Relaxed structures from a DFT study of W at the coincidence interface of Ru(0001) with Ta-terminated WC-type TaN(0001)

They can include metastable forms and reference structures, such as a clean host or a free molecule. Learned potentials proposed many of the starting structures, and made any amorphous part.

A slab (N39Ru95Ta52W), relaxed in r2SCAN with the first 42 atoms held:
187
Lattice="10.8172 0 0 -5.4086 9.368 0 0 0 34.49" pbc="T T F"
N 2.883 0.714 13.628
N 8.751 2.142 13.628
N 0.848 2.871 13.631
N 4.58 6.51 13.628
N -3.352 7.194 13.631
N 2.492 8.67 13.631
N 5.404 9.367 13.605
N 5.805 1.44 13.663
N 3.747 3.616 13.663
N 6.661 4.31 13.663
N -1.231 5.018 13.668
N 1.672 5.795 13.668
N -0.453 7.921 13.668
Ta 4.495 0.215 15.116
Ta 7.492 1 15.118
Ta -0.374 1.65 15.082
Ta 2.523 2.375 15.118
Ta 5.404 3.122 15.115
Ta 8.376 3.787 15.116
Ta 0.52 4.523 15.118
Ta 3.342 5.363 15.116
Ta 6.198 5.991 15.118
Ta -1.757 6.651 15.118
Ta 1.225 7.56 15.118
Ta 4.16 8.221 15.082
Ta -3.798 8.863 15.082
Ru 4.09 2.314 17.349
Ru 6.762 2.387 17.349
Ru 5.362 4.665 17.349
Ru 2.726 0.024 17.378
Ru 1.235 2.34 17.374
Ru 9.427 2.351 17.378
Ru 2.607 4.584 17.386
Ru -2.748 4.813 17.386
Ru 4.06 6.991 17.378
Ru -4.005 7.124 17.374
Ru 0.128 9.337 17.386
Ru 2.757 9.27 17.374
Ru 5.404 9.367 17.368
Ru -0.106 4.707 17.526
Ru 1.378 6.925 17.526
Ru -1.285 7.102 17.526
Ta 4.573 0.239 6.505
Ta 7.483 0.96 6.504
Ta -0.42 1.682 6.5
Ta 2.493 2.402 6.504
Ta 5.404 3.122 6.507
Ta 8.317 3.843 6.505
Ta 0.412 4.564 6.506
Ta 3.324 5.283 6.505
Ta 6.237 6.003 6.504
Ta -1.667 6.724 6.506
Ta 1.243 7.445 6.506
Ta 4.156 8.165 6.5
Ta -3.748 8.886 6.5
N 10.813 -0.001 7.963
N 2.909 0.721 7.968
N 5.819 1.441 7.972
N 8.732 2.161 7.968
N 0.829 2.884 7.968
N 3.741 3.603 7.972
N 6.653 4.321 7.972
N -1.252 5.043 7.972
N 1.66 5.765 7.972
N 4.573 6.484 7.968
N -3.332 7.203 7.968
N -0.421 7.926 7.972
N 2.49 8.647 7.968
Ta 4.571 0.239 9.365
Ta 7.483 0.96 9.362
Ta -0.419 1.681 9.356
Ta 2.493 2.403 9.362
Ta 5.405 3.122 9.367
Ta 8.318 3.841 9.365
Ta 0.413 4.564 9.366
Ta 3.325 5.285 9.365
Ta 6.238 6.003 9.362
Ta -1.668 6.723 9.366
Ta 1.242 7.446 9.366
Ta 4.155 8.166 9.356
Ta -3.748 8.886 9.356
N 10.813 -0.001 10.786
N 2.908 0.721 10.797
N 5.816 1.44 10.806
N 8.732 2.16 10.797
N 0.832 2.886 10.798
N 3.742 3.606 10.806
N 6.655 4.32 10.806
N -1.249 5.042 10.807
N 1.66 5.768 10.807
N 4.574 6.484 10.797
N -3.33 7.2 10.798
N -0.423 7.924 10.807
N 2.486 8.648 10.798
Ta 4.564 0.237 12.241
Ta 7.479 0.96 12.236
Ta -0.416 1.681 12.221
Ta 2.495 2.406 12.236
Ta 5.404 3.122 12.245
Ta 8.323 3.837 12.241
Ta 0.42 4.567 12.245
Ta 3.326 5.293 12.241
Ta 6.24 6 12.236
Ta -1.669 6.717 12.246
Ta 1.237 7.451 12.246
Ta 4.154 8.169 12.221
Ta -3.75 8.883 12.221
Ru 1.35 0.782 19.502
Ru 4.094 0.775 19.527
Ru 6.781 0.8 19.534
Ru 9.456 0.782 19.5
Ru -0.03 3.122 19.549
Ru 2.704 3.091 19.54
Ru 5.403 3.124 19.515
Ru 8.091 3.162 19.526
Ru 4.026 5.43 19.527
Ru 6.726 5.476 19.535
Ru -2.699 7.828 19.547
Ru 2.712 7.788 19.547
Ru 5.403 7.802 19.502
Ru 1.34 5.421 19.599
Ru -1.394 5.492 19.597
Ru 0.035 7.822 19.598
Ru 2.702 0.01 21.64
Ru 8.118 0 21.641
Ru 1.343 2.332 21.639
Ru 4.058 2.336 21.64
Ru 6.758 2.346 21.64
Ru 9.449 2.339 21.64
Ru 5.399 4.681 21.64
Ru 4.06 7.018 21.639
Ru 6.752 7.033 21.642
Ru 5.404 9.365 21.62
Ru 5.418 0.013 21.652
Ru -0.018 4.677 21.677
Ru 2.707 4.663 21.652
Ru 8.088 4.686 21.656
Ru -1.357 7.039 21.681
Ru 1.359 7.019 21.676
Ru 1.351 0.775 23.793
Ru 4.047 0.777 23.798
Ru 6.761 0.781 23.805
Ru 9.462 0.78 23.797
Ru -0.006 3.124 23.796
Ru 2.699 3.118 23.806
Ru 5.404 3.13 23.789
Ru 8.108 3.127 23.806
Ru -1.361 5.464 23.813
Ru 1.343 5.458 23.8
Ru 4.055 5.46 23.798
Ru 6.751 5.468 23.812
Ru -2.714 7.811 23.808
Ru -0.005 7.81 23.809
Ru 2.704 7.81 23.801
Ru 5.403 7.809 23.8
Ru 5.402 0.002 25.937
Ru 10.813 0 25.937
Ru 1.346 2.341 25.948
Ru 4.053 2.343 25.949
Ru 6.753 2.343 25.935
Ru 9.459 2.34 25.937
Ru 2.7 4.683 25.949
Ru 1.348 7.024 25.94
Ru 4.053 7.024 25.937
Ru 6.755 7.028 25.949
Ru 2.7 9.366 25.942
Ru 2.698 0.002 25.954
Ru -0.005 4.682 25.957
Ru 5.404 4.681 25.953
Ru 8.106 4.681 25.95
Ru -1.359 7.028 25.953
Ru 1.34 0.755 28.001
Ru 4.06 0.754 28.003
Ru 6.745 0.786 27.983
Ru 9.47 0.786 27.981
Ru -0.035 3.13 28
W 2.701 3.123 27.982
Ru 5.431 3.131 28.004
Ru 8.106 3.123 27.995
Ru -1.346 5.458 27.998
Ru 1.327 5.482 28.002
Ru 4.075 5.481 28.002
Ru 6.744 5.454 28.002
Ru -2.707 7.825 27.999
Ru -0.002 7.808 27.993
Ru 2.7 7.794 27.98
Ru 5.407 7.804 27.994

A slab (N39Ru96Ta52W), relaxed in r2SCAN with the first 42 atoms held:
188
Lattice="10.8172 0 0 -5.4086 9.368 0 0 0 34.49" pbc="T T F"
N 2.883 0.714 13.628
N 8.751 2.142 13.628
N 0.848 2.871 13.631
N 4.58 6.51 13.628
N -3.352 7.194 13.631
N 2.492 8.67 13.631
N 5.404 9.367 13.605
N 5.805 1.44 13.663
N 3.747 3.616 13.663
N 6.661 4.31 13.663
N -1.231 5.018 13.668
N 1.672 5.795 13.668
N -0.453 7.921 13.668
Ta 4.495 0.215 15.116
Ta 7.492 1 15.118
Ta -0.374 1.65 15.082
Ta 2.523 2.375 15.118
Ta 5.404 3.122 15.115
Ta 8.376 3.787 15.116
Ta 0.52 4.523 15.118
Ta 3.342 5.363 15.116
Ta 6.198 5.991 15.118
Ta -1.757 6.651 15.118
Ta 1.225 7.56 15.118
Ta 4.16 8.221 15.082
Ta -3.798 8.863 15.082
Ru 4.09 2.314 17.349
Ru 6.762 2.387 17.349
Ru 5.362 4.665 17.349
Ru 2.726 0.024 17.378
Ru 1.235 2.34 17.374
Ru 9.427 2.351 17.378
Ru 2.607 4.584 17.386
Ru -2.748 4.813 17.386
Ru 4.06 6.991 17.378
Ru -4.005 7.124 17.374
Ru 0.128 9.337 17.386
Ru 2.757 9.27 17.374
Ru 5.404 9.367 17.368
Ru -0.106 4.707 17.526
Ru 1.378 6.925 17.526
Ru -1.285 7.102 17.526
W -0.004 6.244 4.644
Ta 4.561 0.276 6.476
Ta 7.485 0.969 6.505
Ta -0.412 1.681 6.501
Ta 2.499 2.397 6.505
Ta 5.405 3.122 6.512
Ta 8.291 3.815 6.476
Ta 0.42 4.541 6.516
Ta 3.361 5.274 6.476
Ta 6.229 6.001 6.505
Ta -1.691 6.729 6.516
Ta 1.259 7.464 6.516
Ta 4.152 8.173 6.501
Ta -3.751 8.88 6.501
N 10.813 -0.001 7.964
N 2.912 0.723 7.963
N 5.817 1.444 7.967
N 8.728 2.163 7.963
N 0.843 2.831 7.992
N 3.745 3.604 7.967
N 6.652 4.318 7.967
N -1.25 5.044 7.953
N 1.659 5.766 7.953
N 4.573 6.48 7.963
N -3.384 7.218 7.991
N -0.421 7.924 7.953
N 2.529 8.685 7.991
Ta 4.573 0.235 9.358
Ta 7.484 0.966 9.366
Ta -0.418 1.68 9.359
Ta 2.497 2.4 9.366
Ta 5.404 3.122 9.371
Ta 8.321 3.845 9.358
Ta 0.415 4.559 9.368
Ta 3.32 5.286 9.358
Ta 6.233 6.001 9.366
Ta -1.674 6.725 9.368
Ta 1.246 7.451 9.368
Ta 4.156 8.169 9.359
Ta -3.751 8.886 9.359
N 10.813 -0.001 10.788
N 2.911 0.72 10.798
N 5.815 1.44 10.807
N 8.731 2.163 10.798
N 0.833 2.885 10.8
N 3.742 3.607 10.807
N 6.656 4.319 10.807
N -1.249 5.042 10.803
N 1.66 5.768 10.803
N 4.571 6.482 10.798
N -3.332 7.199 10.8
N -0.424 7.924 10.803
N 2.487 8.649 10.8
Ta 4.564 0.237 12.239
Ta 7.479 0.961 12.237
Ta -0.416 1.682 12.222
Ta 2.496 2.406 12.237
Ta 5.404 3.122 12.246
Ta 8.324 3.837 12.239
Ta 0.42 4.567 12.243
Ta 3.326 5.293 12.239
Ta 6.239 5.999 12.237
Ta -1.669 6.716 12.244
Ta 1.237 7.451 12.244
Ta 4.154 8.169 12.222
Ta -3.75 8.883 12.222
Ru 1.346 0.782 19.5
Ru 4.091 0.776 19.524
Ru 6.777 0.801 19.534
Ru 9.453 0.783 19.5
Ru -0.033 3.121 19.548
Ru 2.7 3.091 19.535
Ru 5.399 3.124 19.512
Ru 8.087 3.162 19.524
Ru 4.021 5.43 19.524
Ru 6.723 5.476 19.534
Ru -2.702 7.829 19.547
Ru 2.709 7.787 19.547
Ru 5.399 7.803 19.5
Ru 1.337 5.42 19.597
Ru -1.396 5.492 19.596
Ru 0.033 7.824 19.596
Ru 2.696 0.011 21.639
Ru 8.111 0.001 21.639
Ru 10.806 0 21.619
Ru 1.337 2.333 21.638
Ru 4.05 2.337 21.639
Ru 6.75 2.348 21.639
Ru 9.443 2.339 21.639
Ru 5.391 4.682 21.639
Ru 4.053 7.018 21.639
Ru 6.745 7.034 21.638
Ru 5.41 0.015 21.651
Ru -0.024 4.678 21.676
Ru 2.701 4.664 21.651
Ru 8.081 4.687 21.651
Ru -1.363 7.04 21.676
Ru 1.353 7.018 21.676
Ru 1.335 0.779 23.796
Ru 4.044 0.781 23.802
Ru 6.75 0.784 23.805
Ru 9.453 0.782 23.796
Ru -0.017 3.118 23.8
Ru 2.689 3.119 23.805
Ru 5.393 3.124 23.794
Ru 8.098 3.126 23.803
Ru -1.372 5.466 23.804
Ru 1.339 5.462 23.805
Ru 4.039 5.465 23.803
Ru 6.742 5.469 23.804
Ru -2.723 7.811 23.8
Ru -0.012 7.812 23.805
Ru 2.694 7.809 23.8
Ru 5.392 7.811 23.796
Ru 2.686 0.003 25.939
Ru 5.391 0.003 25.939
Ru 8.098 0 25.938
Ru 10.8 0.001 25.94
Ru 1.333 2.342 25.938
Ru 4.04 2.344 25.939
Ru 6.741 2.343 25.939
Ru 9.446 2.341 25.939
Ru -0.018 4.683 25.942
Ru 2.689 4.684 25.939
Ru 5.392 4.683 25.939
Ru 8.094 4.684 25.939
Ru -1.371 7.028 25.942
Ru 1.337 7.027 25.943
Ru 4.041 7.027 25.939
Ru 6.743 7.029 25.938
Ru 1.336 0.783 27.984
Ru 4.042 0.786 27.985
Ru 6.742 0.782 27.986
Ru 9.447 0.782 27.984
Ru -0.019 3.124 27.983
Ru 2.687 3.125 27.986
Ru 5.391 3.124 27.987
Ru 8.092 3.124 27.985
Ru -1.371 5.467 27.983
Ru 1.335 5.463 27.983
Ru 4.041 5.463 27.985
Ru 6.745 5.465 27.986
Ru -2.721 7.809 27.983
Ru -0.015 7.809 27.983
Ru 2.688 7.807 27.983
Ru 5.393 7.807 27.984

A slab (N39Ru96Ta52W), relaxed in r2SCAN with the first 42 atoms held:
188
Lattice="10.8172 0 0 -5.4086 9.368 0 0 0 34.49" pbc="T T F"
N 2.883 0.714 13.628
N 8.751 2.142 13.628
N 0.848 2.871 13.631
N 4.58 6.51 13.628
N -3.352 7.194 13.631
N 2.492 8.67 13.631
N 5.404 9.367 13.605
N 5.805 1.44 13.663
N 3.747 3.616 13.663
N 6.661 4.31 13.663
N -1.231 5.018 13.668
N 1.672 5.795 13.668
N -0.453 7.921 13.668
Ta 4.495 0.215 15.116
Ta 7.492 1 15.118
Ta -0.374 1.65 15.082
Ta 2.523 2.375 15.118
Ta 5.404 3.122 15.115
Ta 8.376 3.787 15.116
Ta 0.52 4.523 15.118
Ta 3.342 5.363 15.116
Ta 6.198 5.991 15.118
Ta -1.757 6.651 15.118
Ta 1.225 7.56 15.118
Ta 4.16 8.221 15.082
Ta -3.798 8.863 15.082
Ru 4.09 2.314 17.349
Ru 6.762 2.387 17.349
Ru 5.362 4.665 17.349
Ru 2.726 0.024 17.378
Ru 1.235 2.34 17.374
Ru 9.427 2.351 17.378
Ru 2.607 4.584 17.386
Ru -2.748 4.813 17.386
Ru 4.06 6.991 17.378
Ru -4.005 7.124 17.374
Ru 0.128 9.337 17.386
Ru 2.757 9.27 17.374
Ru 5.404 9.367 17.368
Ru -0.106 4.707 17.526
Ru 1.378 6.925 17.526
Ru -1.285 7.102 17.526
W -0.423 7.924 4.609
Ta 4.573 0.238 6.501
Ta 7.466 0.943 6.492
Ta -0.42 1.681 6.498
Ta 2.466 2.423 6.497
Ta 5.42 3.143 6.502
Ta 8.312 3.809 6.498
Ta 0.406 4.589 6.495
Ta 3.335 5.26 6.501
Ta 6.211 6.006 6.499
Ta -1.667 6.724 6.502
Ta 1.243 7.446 6.501
Ta 4.187 8.178 6.492
Ta -3.722 8.879 6.488
N 10.812 -0.001 7.951
N 2.87 0.72 7.974
N 5.854 1.455 7.98
N 8.732 2.163 7.956
N 0.83 2.882 7.957
N 3.739 3.609 7.969
N 6.649 4.317 7.969
N -1.232 5.009 7.979
N 1.654 5.728 7.981
N 4.579 6.483 7.965
N -3.361 7.227 7.976
N -0.421 7.926 7.981
N 2.509 8.682 7.974
Ta 4.571 0.241 9.368
Ta 7.487 0.963 9.362
Ta -0.419 1.681 9.353
Ta 2.494 2.4 9.36
Ta 5.405 3.12 9.368
Ta 8.32 3.843 9.363
Ta 0.414 4.559 9.366
Ta 3.323 5.286 9.366
Ta 6.24 6.004 9.363
Ta -1.669 6.722 9.369
Ta 1.244 7.446 9.369
Ta 4.152 8.168 9.354
Ta -3.753 8.888 9.356
N 10.813 -0.001 10.786
N 2.908 0.722 10.8
N 5.817 1.441 10.809
N 8.732 2.16 10.797
N 0.831 2.886 10.797
N 3.742 3.606 10.808
N 6.655 4.319 10.808
N -1.249 5.041 10.809
N 1.66 5.767 10.81
N 4.574 6.484 10.799
N -3.331 7.2 10.801
N -0.423 7.924 10.807
N 2.487 8.648 10.8
Ta 4.564 0.238 12.239
Ta 7.479 0.96 12.236
Ta -0.416 1.681 12.22
Ta 2.495 2.406 12.235
Ta 5.404 3.122 12.245
Ta 8.323 3.837 12.24
Ta 0.42 4.567 12.245
Ta 3.327 5.293 12.24
Ta 6.24 6 12.236
Ta -1.669 6.716 12.244
Ta 1.238 7.45 12.244
Ta 4.154 8.169 12.22
Ta -3.75 8.883 12.221
Ru 1.349 0.782 19.501
Ru 4.093 0.776 19.524
Ru 6.779 0.801 19.535
Ru 9.456 0.782 19.501
Ru -0.03 3.121 19.549
Ru 2.703 3.091 19.535
Ru 5.402 3.123 19.513
Ru 8.09 3.162 19.525
Ru 4.024 5.43 19.525
Ru 6.725 5.476 19.535
Ru -2.7 7.829 19.548
Ru 2.712 7.787 19.548
Ru 5.402 7.803 19.501
Ru 1.34 5.42 19.598
Ru -1.394 5.492 19.597
Ru 0.035 7.823 19.597
Ru 2.701 0.01 21.641
Ru 8.116 0.001 21.64
Ru 10.811 -0.001 21.621
Ru 1.342 2.332 21.64
Ru 4.055 2.337 21.641
Ru 6.755 2.347 21.641
Ru 9.448 2.339 21.641
Ru 5.396 4.681 21.641
Ru 4.058 7.017 21.64
Ru 6.75 7.034 21.64
Ru 5.416 0.015 21.652
Ru -0.019 4.677 21.678
Ru 2.706 4.663 21.653
Ru 8.086 4.686 21.653
Ru -1.357 7.04 21.678
Ru 1.358 7.018 21.677
Ru 1.343 0.778 23.798
Ru 4.051 0.78 23.805
Ru 6.757 0.783 23.807
Ru 9.461 0.781 23.798
Ru -0.009 3.118 23.802
Ru 2.696 3.119 23.807
Ru 5.401 3.123 23.796
Ru 8.105 3.126 23.805
Ru -1.365 5.465 23.806
Ru 1.347 5.461 23.807
Ru 4.046 5.464 23.805
Ru 6.749 5.468 23.806
Ru -2.716 7.811 23.802
Ru -0.005 7.811 23.807
Ru 2.701 7.809 23.802
Ru 5.399 7.81 23.798
Ru 2.695 0.002 25.942
Ru 5.4 0.002 25.942
Ru 8.106 -0.001 25.941
Ru 10.809 0 25.942
Ru 1.342 2.341 25.941
Ru 4.049 2.344 25.942
Ru 6.75 2.342 25.942
Ru 9.455 2.34 25.942
Ru -0.009 4.683 25.945
Ru 2.697 4.683 25.942
Ru 5.401 4.682 25.941
Ru 8.102 4.683 25.942
Ru -1.362 7.027 25.945
Ru 1.345 7.026 25.945
Ru 4.05 7.026 25.942
Ru 6.752 7.029 25.941
Ru 1.345 0.782 27.987
Ru 4.051 0.785 27.988
Ru 6.752 0.781 27.989
Ru 9.456 0.781 27.987
Ru -0.01 3.124 27.986
Ru 2.696 3.125 27.989
Ru 5.4 3.123 27.989
Ru 8.101 3.123 27.988
Ru -1.362 5.466 27.985
Ru 1.344 5.463 27.986
Ru 4.051 5.462 27.988
Ru 6.755 5.464 27.989
Ru -2.711 7.809 27.986
Ru -0.006 7.809 27.985
Ru 2.697 7.806 27.986
Ru 5.402 7.806 27.987
